Relaxed crystal structures

ReRu2Al3Ge2 (P4/mmm), relaxed in r2SCAN:
{"group": "P4/mmm", "cell": {"a": 3.163, "c": 11.094}, "sites": [["Al", "1a", 0, 0, 0], ["Ru", "2h", 0.5, 0.5, 0.1352], ["Al", "2g", 0, 0, 0.2421], ["Ge", "2h", 0.5, 0.5, 0.3746], ["Re", "1b", 0, 0, 0.5]]}

ReOs2Al3Ge2 (P4/mmm), relaxed in r2SCAN:
{"group": "P4/mmm", "cell": {"a": 3.173, "c": 11.082}, "sites": [["Al", "1a", 0, 0, 0], ["Os", "2h", 0.5, 0.5, 0.1355], ["Al", "2g", 0, 0, 0.2432], ["Ge", "2h", 0.5, 0.5, 0.3749], ["Re", "1b", 0, 0, 0.5]]}

WOs2Al3Ge2 (P4/mmm), relaxed in r2SCAN:
{"group": "P4/mmm", "cell": {"a": 3.18, "c": 11.195}, "sites": [["Al", "1a", 0, 0, 0], ["Os", "2h", 0.5, 0.5, 0.1328], ["Al", "2g", 0, 0, 0.2419], ["Ge", "2h", 0.5, 0.5, 0.3728], ["W", "1b", 0, 0, 0.5]]}

Os3Al3Ge2 (P4/mmm), relaxed in r2SCAN:
{"group": "P4/mmm", "cell": {"a": 3.189, "c": 10.994}, "sites": [["Al", "1a", 0, 0, 0], ["Os", "2h", 0.5, 0.5, 0.1364], ["Al", "2g", 0, 0, 0.2445], ["Ge", "2h", 0.5, 0.5, 0.3765], ["Os", "1b", 0, 0, 0.5]]}

ReOs2Al3Ge2 (P4mm), relaxed in r2SCAN:
{"group": "P4mm", "cell": {"a": 3.171, "c": 11.095}, "sites": [["Al", "1a", 0, 0, 0], ["Os", "1b", 0.5, 0.5, 0.1444], ["Ge", "1a", 0, 0, 0.2554], ["Al", "1b", 0.5, 0.5, 0.3866], ["Re", "1a", 0, 0, 0.5084], ["Ge", "1b", 0.5, 0.5, 0.6267], ["Al", "1a", 0, 0, 0.7586], ["Os", "1b", 0.5, 0.5, 0.8695]]}

MnOs2Al3Ge2 (P4/mmm), relaxed in r2SCAN:
{"group": "P4/mmm", "cell": {"a": 3.155, "c": 11.077}, "sites": [["Al", "1a", 0, 0, 0], ["Os", "2h", 0.5, 0.5, 0.1348], ["Al", "2g", 0, 0, 0.2451], ["Ge", "2h", 0.5, 0.5, 0.3785], ["Mn", "1b", 0, 0, 0.5]]}

TcOs2Al3Ge2 (P4/mmm), relaxed in r2SCAN:
{"group": "P4/mmm", "cell": {"a": 3.164, "c": 11.105}, "sites": [["Al", "1a", 0, 0, 0], ["Os", "2h", 0.5, 0.5, 0.1353], ["Al", "2g", 0, 0, 0.243], ["Ge", "2h", 0.5, 0.5, 0.3755], ["Tc", "1b", 0, 0, 0.5]]}

Re2IrAl3Ge2 (P4mm), relaxed in r2SCAN:
{"group": "P4mm", "cell": {"a": 3.205, "c": 11.042}, "sites": [["Al", "1a", 0, 0, 0], ["Ir", "1b", 0.5, 0.5, 0.1435], ["Al", "1a", 0, 0, 0.2521], ["Ge", "1b", 0.5, 0.5, 0.3855], ["Re", "1a", 0, 0, 0.5039], ["Ge", "1b", 0.5, 0.5, 0.6355], ["Al", "1a", 0, 0, 0.7623], ["Re", "1b", 0.5, 0.5, 0.8736]]}

ReRu2Al3Ge2 (P4mm), relaxed in r2SCAN:
{"group": "P4mm", "cell": {"a": 3.164, "c": 11.099}, "sites": [["Al", "1a", 0, 0, 0], ["Ru", "1b", 0.5, 0.5, 0.1445], ["Ge", "1a", 0, 0, 0.2537], ["Al", "1b", 0.5, 0.5, 0.3858], ["Re", "1a", 0, 0, 0.508], ["Ge", "1b", 0.5, 0.5, 0.6268], ["Al", "1a", 0, 0, 0.7593], ["Ru", "1b", 0.5, 0.5, 0.87]]}

ReRu2Al3Ge2 (P-4n2), relaxed in r2SCAN:
{"group": "P-4n2", "cell": {"a": 5.871, "c": 13.922}, "sites": [["Ru", "2a", 0, 0, 0], ["Ru", "2d", 0, 0.5, 0.75], ["Ru", "4e", 0, 0, 0.3261], ["Re", "4h", 0, 0.5, 0.0808], ["Al", "4f", 0.1679, 0.3321, 0.25], ["Ge", "8i", 0.2794, 0.1582, 0.44], ["Al", "8i", 0.3138, 0.3408, 0.6595]]}
